Relaxed surfaces of Ta2VO6 (P42/mnm)

Miller indices refer to the conventional cell with roughly a = 4.7 Å, c = 9.1 Å. A slab's termination, or an adsorbate's site, needn't be the most stable one. Unless it was free, the lattice is the bulk crystal's, which may come from another functional.

A (201) slab (120 O, 40 Ta and 20 V atoms), relaxed in r2SCAN+rVV10+U:
180
Lattice="9.528 0 0 0 18.8766 0 0 0 28.6525" pbc="T T F"
O 4.138 18.406 7.544
O 8.583 18.203 7.588
V 3.609 1.419 7.746
V 7.375 0.917 7.918
O 2.7 3.17 8.126
O 6.811 2.91 8.166
O 8.84 15.447 8.274
O 4.123 15.549 8.252
O 9.189 12.628 8.825
O 4.403 12.688 8.804
Ta 9.409 17.195 8.86
Ta 4.728 17.252 8.879
O 1.332 18.461 9.205
O 6.226 18.537 9.169
Ta 9.462 14.226 9.645
Ta 4.701 14.274 9.624
O 3.488 1.403 9.708
O 8.199 1.431 9.685
O 4.141 9.499 9.687
O 8.976 9.455 9.669
Ta 2.429 3.25 9.944
O 1.161 15.788 9.898
O 5.929 15.868 9.911
Ta 7.054 3.184 9.957
O 1.32 4.754 10.218
O 6.072 4.774 10.284
V 0.09 11.32 10.344
V 4.838 11.357 10.329
O 3.547 17.513 10.296
O 8.32 17.48 10.359
O 3.954 6.699 10.495
O 8.7 6.686 10.479
Ta 2.309 0.23 10.699
Ta 7.18 0.22 10.827
O 5.881 13.147 10.836
O 1.34 1.948 10.936
O 1.119 13.102 10.873
O 6.095 1.906 11.043
O 8.555 3.759 11.045
O 3.421 14.491 10.994
O 8.182 14.487 11.021
O 3.804 3.763 11.124
Ta 4.586 8.437 11.067
Ta 9.368 8.407 11.077
V 2.386 16.23 11.519
Ta 0.075 5.399 11.575
Ta 4.872 5.451 11.638
O 1.096 9.895 11.615
O 5.858 9.909 11.588
V 7.154 16.229 11.559
O 3.341 11.657 11.821
O 8.096 11.653 11.812
O 1.334 17.993 12.011
O 6.069 17.99 11.994
O 1.063 7.029 12.091
O 5.826 7.064 12.13
O 3.659 0.555 12.19
O 8.492 0.562 12.211
Ta 2.382 13.392 12.308
Ta 7.133 13.376 12.299
O 3.37 8.775 12.442
O 8.131 8.769 12.434
V 4.716 2.396 12.536
V 9.505 2.416 12.488
O 1.034 4.21 12.931
O 6.157 14.948 12.905
O 1.392 14.962 12.896
O 5.783 4.202 12.966
Ta 2.343 10.426 13.019
Ta 7.107 10.41 13.015
O 3.826 16.595 13.039
O 3.439 5.639 13.096
O 8.202 5.622 13.079
O 8.609 16.607 13.059
Ta 4.667 18.333 13.42
O 1.451 12.092 13.504
O 6.2 12.078 13.489
Ta 0.003 18.307 13.479
V 2.366 7.404 13.67
V 7.149 7.403 13.683
O 3.786 13.789 13.682
O 8.544 13.775 13.682
O 0.997 1.11 13.845
O 5.747 1.083 13.85
O 8.055 2.777 13.949
O 3.28 2.784 13.972
Ta 2.385 4.52 14.311
Ta 7.166 4.511 14.314
O 1.381 9.225 14.265
O 6.144 9.222 14.258
Ta 0.012 15.339 14.334
Ta 4.791 15.371 14.346
O 3.765 10.651 14.414
O 8.528 10.652 14.409
O 0.933 17.086 14.712
O 5.672 17.101 14.686
O 3.359 18.774 14.818
O 8.147 18.777 14.805
O 1.386 6.09 14.984
O 6.161 6.088 14.986
V 0.005 12.467 14.991
V 4.766 12.471 14.986
Ta 7.091 1.549 15.22
Ta 2.323 1.566 15.247
O 3.815 7.79 15.167
O 8.584 7.792 15.173
O 1.438 3.276 15.624
O 6.217 3.264 15.619
O 1.071 14.242 15.577
O 5.835 14.242 15.576
Ta 4.721 9.45 15.655
Ta 9.49 9.453 15.654
O 3.429 15.667 15.725
O 8.19 15.668 15.715
O 3.764 4.914 15.761
O 8.53 4.916 15.766
V 7.117 17.471 16.14
O 0.989 11.1 16.235
O 5.753 11.099 16.228
V 2.364 17.469 16.168
Ta 4.746 6.481 16.349
Ta 9.51 6.485 16.363
O 1.303 0.436 16.465
O 6.076 0.44 16.464
O 3.713 1.879 16.645
O 8.475 1.88 16.638
O 3.457 12.823 16.556
O 8.219 12.823 16.552
O 0.947 8.216 16.857
O 5.711 8.214 16.851
Ta 2.492 14.439 17.045
Ta 7.251 14.437 17.041
V 4.765 3.64 17.124
V 9.52 3.643 17.133
O 3.478 9.971 17.075
O 8.241 9.973 17.074
Ta 2.214 11.446 17.602
Ta 6.975 11.445 17.597
O 1.428 16.107 17.577
O 6.191 16.113 17.562
O 1.024 5.386 17.663
O 5.788 5.385 17.657
O 3.731 17.928 17.699
O 8.487 17.928 17.682
O 3.489 6.743 17.806
O 8.249 6.745 17.812
Ta 4.736 0.766 17.921
Ta 9.482 0.769 17.916
O 1.576 13.183 18.18
O 6.339 13.183 18.176
O 1.159 2.377 18.335
O 5.928 2.38 18.338
V 2.462 8.529 18.333
V 7.219 8.531 18.33
O 3.701 15.114 18.423
O 8.457 15.116 18.417
Ta 0.005 16.639 18.707
Ta 4.779 16.634 18.711
O 3.534 4.043 18.76
O 8.295 4.048 18.774
Ta 2.31 5.622 19.03
Ta 7.063 5.624 19.032
O 1.78 10.391 18.99
O 6.534 10.392 18.984
O 1.092 18.461 18.955
O 5.869 18.462 18.96
O 3.755 1.398 19.428
O 8.514 1.398 19.431
Ta 2.298 2.647 19.787
Ta 7.06 2.651 19.795
O 2.032 7.212 19.858
O 6.779 7.215 19.854
O 1.707 4.369 20.399
O 6.456 4.372 20.401
O 0.113 16.786 20.542
O 4.908 16.776 20.545
V 0.945 18.574 20.916
V 5.738 18.564 20.923
O 1.625 1.528 21.105
O 6.393 1.527 21.111
